Relaxed structures: Fddd TiGe2(010) on Im-3m W(111)

3 cells of TiGe2(010) on 4 of W(111), with [301] along [10-1]; the film is strained by +2.9% and +2.2% in the plane and −0.8% along its normal. The learned potential PET-MAD placed the film on the substrate, for up to three pairs of terminations. DFT then relaxed up to 6 Å on each side of the interface, with the rest of the substrate held and the rest of the film rigid, and the same atoms of each slab alone.

The interface (36 Ge, 18 Ti and 52 W atoms), relaxed in r2SCAN+rVV10:
106
Lattice="8.9346 0 0 -4.4673 7.7376 0 0 0 38.4" pbc="T T F"
W -2.229 3.865 7.469
W 2.238 3.865 7.469
W -4.463 7.734 7.469
W 0.005 7.734 7.469
W 2.24 1.286 8.2
W 6.708 1.286 8.2
W 0.007 5.154 8.2
W 4.474 5.154 8.2
W 0.004 2.573 8.987
W 4.471 2.573 8.987
W -2.229 6.442 8.987
W 2.238 6.442 8.987
W -2.23 3.867 9.957
W 2.238 3.867 9.957
W -4.463 7.735 9.957
W 0.004 7.735 9.957
W 2.237 1.288 10.873
W 6.704 1.288 10.873
W 0.003 5.157 10.873
W 4.47 5.157 10.873
W 0.002 2.579 11.783
W 4.469 2.579 11.783
W -2.232 6.447 11.783
W 2.235 6.447 11.783
W 0 0 12.706
W 4.467 0 12.706
W -2.234 3.869 12.706
W 2.234 3.869 12.706
W 2.236 1.285 13.648
W 6.701 1.283 13.647
W 0.003 5.164 13.607
W 4.465 5.165 13.618
W 0.009 2.565 14.512
W 4.467 2.569 14.541
W -2.235 6.458 14.541
W 2.238 6.453 14.526
W 2.239 3.865 15.417
W 6.698 3.873 15.385
W 4.451 0 15.48
W -4.448 7.733 15.485
W -0.001 5.149 16.235
W 6.72 1.264 16.335
W 4.484 5.157 16.296
W 2.241 1.271 16.399
W 0.059 2.557 17.253
W 4.428 2.569 17.311
W 2.244 6.492 17.257
W -2.263 6.434 17.419
W 6.715 3.763 17.95
W 2.251 3.946 18.073
W -0.02 7.729 18.188
W 8.922 0.018 18.252
Ge -0.016 5.137 18.802
Ge 4.511 5.097 18.987
Ti 2.223 1.6 19.425
Ge 5.657 1.686 19.626
Ge -0.679 2.219 19.729
Ti 2.192 6.596 19.927
Ge -2.055 6.892 20.22
Ti -2.235 4.258 20.396
Ge 2.228 3.999 20.674
Ge 0.093 0.214 21.07
Ge 0.061 5.412 21.39
Ge 4.494 2.887 21.477
Ti 4.456 0.268 21.945
Ti 4.416 5.41 21.946
Ti 0.05 2.878 22.157
Ge 2.245 1.534 22.588
Ge 2.253 6.778 22.67
Ge -2.243 4.141 22.937
Ge 6.684 1.551 23.431
Ge 2.236 4.159 23.514
Ge -2.197 6.764 23.459
Ti 0.005 0.304 23.985
Ti 0.007 5.454 24.148
Ti 4.476 2.856 24.164
Ge 4.471 0.289 24.872
Ge 0.004 2.869 24.872
Ge 4.471 5.448 24.872
Ge 2.238 1.579 25.62
Ge -2.229 4.158 25.62
Ge 2.238 6.737 25.62
Ti 6.702 1.581 26.36
Ti 2.234 4.16 26.36
Ti -2.233 6.739 26.36
Ge 0.002 0.294 27.068
Ge 4.469 2.873 27.068
Ge 0.002 5.452 27.068
Ge 4.469 0.296 27.662
Ge 0.002 2.875 27.662
Ge 4.469 5.455 27.662
Ti 2.233 1.584 28.346
Ti -2.234 4.163 28.346
Ti 2.233 6.743 28.346
Ge 6.704 1.583 29.312
Ge 2.236 4.162 29.312
Ge -2.231 6.741 29.312
Ge 0 0.286 29.91
Ge 4.468 2.865 29.91
Ge 0 5.444 29.91
Ti 4.48 0.284 30.358
Ti 0.012 2.863 30.358
Ti 4.48 5.442 30.358
Ge 2.241 1.556 31.041
Ge -2.227 4.135 31.041
Ge 2.241 6.714 31.041

The strained slab of Fddd TiGe2(010) alone (36 Ge and 18 Ti atoms), relaxed in r2SCAN+rVV10:
54
Lattice="8.9346 0 0 -4.4673 7.7376 0 0 0 25.6" pbc="T T F"
Ge 4.446 0.012 6.9
Ge -0.022 2.591 6.9
Ge 4.446 5.171 6.9
Ti 2.28 1.49 7.605
Ti -2.187 4.069 7.605
Ti 2.28 6.648 7.605
Ge 6.59 1.492 7.967
Ge 2.123 4.071 7.967
Ge -2.345 6.65 7.967
Ge -0.041 0.29 8.702
Ge 4.426 2.869 8.702
Ge -0.041 5.449 8.702
Ti 4.493 0.267 9.654
Ti 0.026 2.846 9.654
Ti 4.493 5.426 9.654
Ge 2.242 1.523 10.31
Ge -2.226 4.103 10.31
Ge 2.242 6.682 10.31
Ge 6.706 1.535 10.981
Ge 2.238 4.114 10.981
Ge -2.229 6.693 10.981
Ti 0.005 0.255 11.608
Ti 4.472 2.834 11.608
Ti 0.005 5.413 11.608
Ge 4.472 0.253 12.427
Ge 0.004 2.832 12.427
Ge 4.472 5.411 12.427
Ge 2.238 1.542 13.175
Ge -2.229 4.122 13.175
Ge 2.238 6.701 13.175
Ti 6.702 1.544 13.915
Ti 2.235 4.124 13.915
Ti -2.232 6.703 13.915
Ge 0.003 0.257 14.623
Ge 4.47 2.836 14.623
Ge 0.003 5.415 14.623
Ge 4.47 0.26 15.217
Ge 0.002 2.839 15.217
Ge 4.47 5.418 15.217
Ti 2.234 1.548 15.9
Ti -2.233 4.127 15.9
Ti 2.234 6.706 15.9
Ge 6.704 1.546 16.866
Ge 2.237 4.125 16.866
Ge -2.231 6.704 16.866
Ge 0.001 0.25 17.465
Ge 4.468 2.829 17.465
Ge 0.001 5.408 17.465
Ti 4.48 0.248 17.912
Ti 0.013 2.827 17.912
Ti 4.48 5.406 17.912
Ge 2.241 1.519 18.596
Ge -2.226 4.099 18.596
Ge 2.241 6.678 18.596
